Relaxed crystal structures

UV2O6 (P-1), relaxed in r2SCAN+U:
{"group": "P-1", "cell": {"a": 4.765, "b": 4.932, "c": 5.035, "alpha": 118.84, "beta": 91.1, "gamma": 90.17}, "sites": [["U", "1a", 0, 0, 0], ["V", "2i", 0.4964, 0.344, 0.664], ["O", "2i", 0.2654, 0.6437, 0.6502], ["O", "2i", 0.2742, 0.3475, 0.0007], ["O", "2i", 0.2789, 0.9925, 0.341]]}

K4V2O7 (C2/m), relaxed in r2SCAN+U:
{"group": "C2/m", "cell": {"a": 10.327, "b": 6.201, "c": 7.211, "beta": 102.09}, "sites": [["K", "2b", 0, 0.5, 0], ["K", "2d", 0, 0.5, 0.5], ["K", "4i", 0.8235, 0, 0.3016], ["V", "4i", 0.1377, 0, 0.2024], ["O", "2a", 0, 0, 0], ["O", "4i", 0.2862, 0, 0.1412], ["O", "8j", 0.1199, 0.2219, 0.3289]]}

V3O7 (P-1), relaxed in r2SCAN+U:
{"group": "P-1", "cell": {"a": 3.696, "b": 6.264, "c": 9.979, "alpha": 84.78, "beta": 89.53, "gamma": 89}, "sites": [["V", "2i", 0.2036, 0.2549, 0.3002], ["V", "2i", 0.2495, 0.7338, 0.1586], ["V", "2i", 0.2547, 0.3623, 0.5886], ["O", "2i", 0.2343, 0.0202, 0.2397], ["O", "2i", 0.247, 0.6897, 0.6744], ["O", "2i", 0.2478, 0.5552, 0.41], ["O", "2i", 0.2511, 0.8152, 0.0065], ["O", "2i", 0.2527, 0.2667, 0.7775], ["O", "2i", 0.2553, 0.4509, 0.1563], ["O", "2i", 0.2578, 0.1582, 0.494]]}

Al4V2O11 (P321), relaxed in r2SCAN+U:
{"group": "P321", "cell": {"a": 4.817, "c": 9.445}, "sites": [["Al", "2c", 0, 0, 0.134], ["Al", "2d", "1/3", "2/3", 0.1006], ["V", "2d", "2/3", "1/3", 0.2948], ["O", "3e", 0.3099, 0, 0], ["O", "6g", 0.0177, 0.6744, 0.2259], ["O", "2d", "2/3", "1/3", 0.461]]}

TiV2O7 (P21/m), relaxed in r2SCAN+U:
{"group": "P2_1/m", "cell": {"a": 10.091, "b": 3.692, "c": 6.315, "beta": 93.85}, "sites": [["V", "2e", 0.3048, 0.25, 0.7429], ["V", "2e", 0.1516, 0.25, 0.2582], ["Ti", "2e", 0.6007, 0.25, 0.6324], ["O", "2e", 0.2339, 0.25, 0.9667], ["O", "2e", 0.6813, 0.25, 0.3328], ["O", "2e", 0.413, 0.25, 0.4305], ["O", "2e", 0.0004, 0.25, 0.1877], ["O", "2e", 0.7777, 0.25, 0.7516], ["O", "2e", 0.1583, 0.25, 0.5303], ["O", "2e", 0.4779, 0.25, 0.8304]]}
